Relaxed structures from a DFT study of these cases:
- a parallel bilayer of WSe2 in AbA BcB stacking; under a vertical pressure of 4 GPa, sites lettered from the bottom, anions in capitals
- a parallel bilayer of WSe2 midway between AbA BcB and AbA CaC stacking; under a vertical pressure of 4 GPa, sites lettered from the bottom, anions in capitals
- a parallel bilayer of WSe2 in AbA AbA stacking; under a vertical pressure of 4 GPa, sites lettered from the bottom, anions in capitals
- a parallel bilayer of WSe2 sliding from AbA BcB to AbA CaC stacking; under a vertical pressure of 4 GPa, sites lettered from the bottom, anions in capitals
- a parallel bilayer of WSe2 with its upper layer shifted 1/6 of the cell's long diagonal from AbA AbA stacking; under a vertical pressure of 4 GPa, sites lettered from the bottom, anions in capitals
- a parallel bilayer of WSe2 with its upper layer shifted 5/12 of the cell's long diagonal from AbA AbA stacking; under a vertical pressure of 4 GPa, sites lettered from the bottom, anions in capitals

They can include metastable forms, forms that only their symmetry keeps from distorting, and reference structures, such as a clean host or a free molecule. Many lattices were held, and may come from another functional.

A free-standing sheet (4 Se and 2 W atoms), relaxed in r2SCAN+rVV10 under a vertical pressure of 4 GPa:
6
Lattice="2.8606 -1.6516 0 2.8606 1.6516 0 0 0 24" pbc="T T F"
Se 0 0 6.952
W 1.907 0 8.607
Se 0 0 10.265
Se 0 0 13.735
W 1.907 0 15.393
Se 0 0 17.048

A free-standing sheet (4 Se and 2 W atoms), relaxed in r2SCAN+rVV10 with the layers' lateral shift held under a vertical pressure of 4 GPa:
6
Lattice="2.8606 -1.6516 0 2.8606 1.6516 0 0 0 24" pbc="T T F"
Se 0.007 0 7.071
W 1.908 0 8.725
Se 5.713 0 10.383
Se 0.962 0 13.617
W 2.86 0 15.275
Se 0.946 0 16.929

A free-standing sheet (4 Se and 2 W atoms), relaxed in r2SCAN+rVV10 under a vertical pressure of 4 GPa:
6
Lattice="2.8606 -1.6516 0 2.8606 1.6516 0 0 0 24" pbc="T T F"
Se 0 0 7.228
W 1.907 0 8.882
Se 0 0 10.54
Se 1.907 0 13.461
W 3.814 0 15.117
Se 1.907 0 16.772

A free-standing sheet (4 Se and 2 W atoms), relaxed in r2SCAN+rVV10 with the layers' lateral shift held under a vertical pressure of 4 GPa:
6
Lattice="2.8606 -1.6516 0 2.8606 1.6516 0 0 0 24" pbc="T T F"
Se 5.718 0 7.202
W 1.907 0 8.856
Se 0.003 0 10.514
Se 2.381 0 13.487
W 4.292 0 15.143
Se 2.386 0 16.798

A free-standing sheet (4 Se and 2 W atoms), relaxed in r2SCAN+rVV10 with the layers' lateral shift held under a vertical pressure of 4 GPa:
6
Lattice="2.8606 -1.6516 0 2.8606 1.6516 0 0 0 24" pbc="T T F"
Se -0.001 0 7.182
W 1.907 0 8.836
Se 0 0 10.493
Se 2.861 0 13.507
W 4.768 0 15.164
Se 2.86 0 16.818

A free-standing sheet (4 Se and 2 W atoms), relaxed in rev-vdW-DF2 under a vertical pressure of 4 GPa:
6
Lattice="2.857 -1.6495 0 2.857 1.6495 0 0 0 24" pbc="T T F"
Se 0 0 6.941
W 1.905 0 8.614
Se 0 0 10.291
Se 0 0 13.709
W 1.905 0 15.386
Se 0 0 17.059

A free-standing sheet (4 Se and 2 W atoms), relaxed in rev-vdW-DF2 with the layers' lateral shift held under a vertical pressure of 4 GPa:
6
Lattice="2.857 -1.6495 0 2.857 1.6495 0 0 0 24" pbc="T T F"
Se 0.008 0 7.061
W 1.906 0 8.734
Se 5.705 0 10.411
Se 0.961 0 13.589
W 2.856 0 15.266
Se 0.945 0 16.939

A free-standing sheet (4 Se and 2 W atoms), relaxed in rev-vdW-DF2 under a vertical pressure of 4 GPa:
6
Lattice="2.857 -1.6495 0 2.857 1.6495 0 0 0 24" pbc="T T F"
Se 0 0 7.228
W 1.905 0 8.9
Se 0 0 10.578
Se 1.905 0 13.423
W 3.809 0 15.098
Se 1.905 0 16.772

A free-standing sheet (4 Se and 2 W atoms), relaxed in rev-vdW-DF2 with the layers' lateral shift held under a vertical pressure of 4 GPa:
6
Lattice="2.857 -1.6495 0 2.857 1.6495 0 0 0 24" pbc="T T F"
Se 5.71 0 7.2
W 1.905 0 8.872
Se 0.004 0 10.549
Se 2.378 0 13.452
W 4.286 0 15.127
Se 2.383 0 16.8

A free-standing sheet (4 Se and 2 W atoms), relaxed in rev-vdW-DF2 with the layers' lateral shift held under a vertical pressure of 4 GPa:
6
Lattice="2.857 -1.6495 0 2.857 1.6495 0 0 0 24" pbc="T T F"
Se 5.713 0 7.177
W 1.905 0 8.849
Se 0 0 10.526
Se 2.857 0 13.474
W 4.762 0 15.151
Se 2.856 0 16.823

A free-standing sheet (4 Se and 2 W atoms), relaxed in optB86b-vdW under a vertical pressure of 4 GPa:
6
Lattice="2.855 -1.6483 0 2.855 1.6483 0 0 0 24" pbc="T T F"
Se 0 0 6.938
W 1.903 0 8.611
Se 0 0 10.289
Se 0 0 13.711
W 1.903 0 15.389
Se 0 0 17.062

A free-standing sheet (4 Se and 2 W atoms), relaxed in optB86b-vdW with the layers' lateral shift held under a vertical pressure of 4 GPa:
6
Lattice="2.855 -1.6483 0 2.855 1.6483 0 0 0 24" pbc="T T F"
Se 0.008 0 7.057
W 1.904 0 8.731
Se 5.701 0 10.408
Se 0.96 0 13.592
W 2.854 0 15.269
Se 0.944 0 16.943

A free-standing sheet (4 Se and 2 W atoms), relaxed in optB86b-vdW under a vertical pressure of 4 GPa:
6
Lattice="2.855 -1.6483 0 2.855 1.6483 0 0 0 24" pbc="T T F"
Se 0 0 7.224
W 1.903 0 8.896
Se 0 0 10.575
Se 1.903 0 13.427
W 3.807 0 15.102
Se 1.903 0 16.776

A free-standing sheet (4 Se and 2 W atoms), relaxed in optB86b-vdW with the layers' lateral shift held under a vertical pressure of 4 GPa:
6
Lattice="2.855 -1.6483 0 2.855 1.6483 0 0 0 24" pbc="T T F"
Se 5.707 0 7.195
W 1.903 0 8.868
Se 0.004 0 10.546
Se 2.376 0 13.455
W 4.283 0 15.131
Se 2.382 0 16.805

A free-standing sheet (4 Se and 2 W atoms), relaxed in optB86b-vdW with the layers' lateral shift held under a vertical pressure of 4 GPa:
6
Lattice="2.855 -1.6483 0 2.855 1.6483 0 0 0 24" pbc="T T F"
Se 5.709 0 7.172
W 1.904 0 8.846
Se 0.001 0 10.523
Se 2.855 0 13.477
W 4.759 0 15.154
Se 2.854 0 16.828

A free-standing sheet (4 Se and 2 W atoms), relaxed in LDA under a vertical pressure of 4 GPa:
6
Lattice="2.8167 -1.6262 0 2.8167 1.6262 0 0 0 24" pbc="T T F"
Se 0 0 6.985
W 1.878 0 8.643
Se 0 0 10.305
Se 0 0 13.695
W 1.878 0 15.357
Se 0 0 17.015

A free-standing sheet (4 Se and 2 W atoms), relaxed in LDA with the layers' lateral shift held under a vertical pressure of 4 GPa:
6
Lattice="2.8167 -1.6262 0 2.8167 1.6262 0 0 0 24" pbc="T T F"
Se 0.007 0 7.113
W 1.878 0 8.77
Se 5.625 0 10.433
Se 0.946 0 13.567
W 2.816 0 15.229
Se 0.932 0 16.887

A free-standing sheet (4 Se and 2 W atoms), relaxed in LDA under a vertical pressure of 4 GPa:
6
Lattice="2.8167 -1.6262 0 2.8167 1.6262 0 0 0 24" pbc="T T F"
Se 0 0 7.298
W 1.878 0 8.955
Se 0 0 10.62
Se 1.878 0 13.382
W 3.756 0 15.043
Se 1.878 0 16.702

A free-standing sheet (4 Se and 2 W atoms), relaxed in LDA with the layers' lateral shift held under a vertical pressure of 4 GPa:
6
Lattice="2.8167 -1.6262 0 2.8167 1.6262 0 0 0 24" pbc="T T F"
Se 5.63 0 7.267
W 1.878 0 8.924
Se 0.004 0 10.588
Se 2.344 0 13.413
W 4.226 0 15.075
Se 2.35 0 16.733

A free-standing sheet (4 Se and 2 W atoms), relaxed in LDA with the layers' lateral shift held under a vertical pressure of 4 GPa:
6
Lattice="2.8167 -1.6262 0 2.8167 1.6262 0 0 0 24" pbc="T T F"
Se 5.632 0 7.241
W 1.878 0 8.899
Se 0.001 0 10.562
Se 2.817 0 13.438
W 4.695 0 15.101
Se 2.816 0 16.759

A free-standing sheet (4 Se and 2 W atoms), relaxed in r2SCAN+rVV10 with the layers' lateral shift held under a vertical pressure of 4 GPa:
6
Lattice="2.8606 -1.6516 0 2.8606 1.6516 0 0 0 24" pbc="T T F"
Se 2.86 1.644 7.134
W 1.907 -0.001 8.788
Se 2.861 -1.643 10.445
Se 2.861 0.405 13.555
W 4.768 0.414 15.212
Se 2.86 0.42 16.866
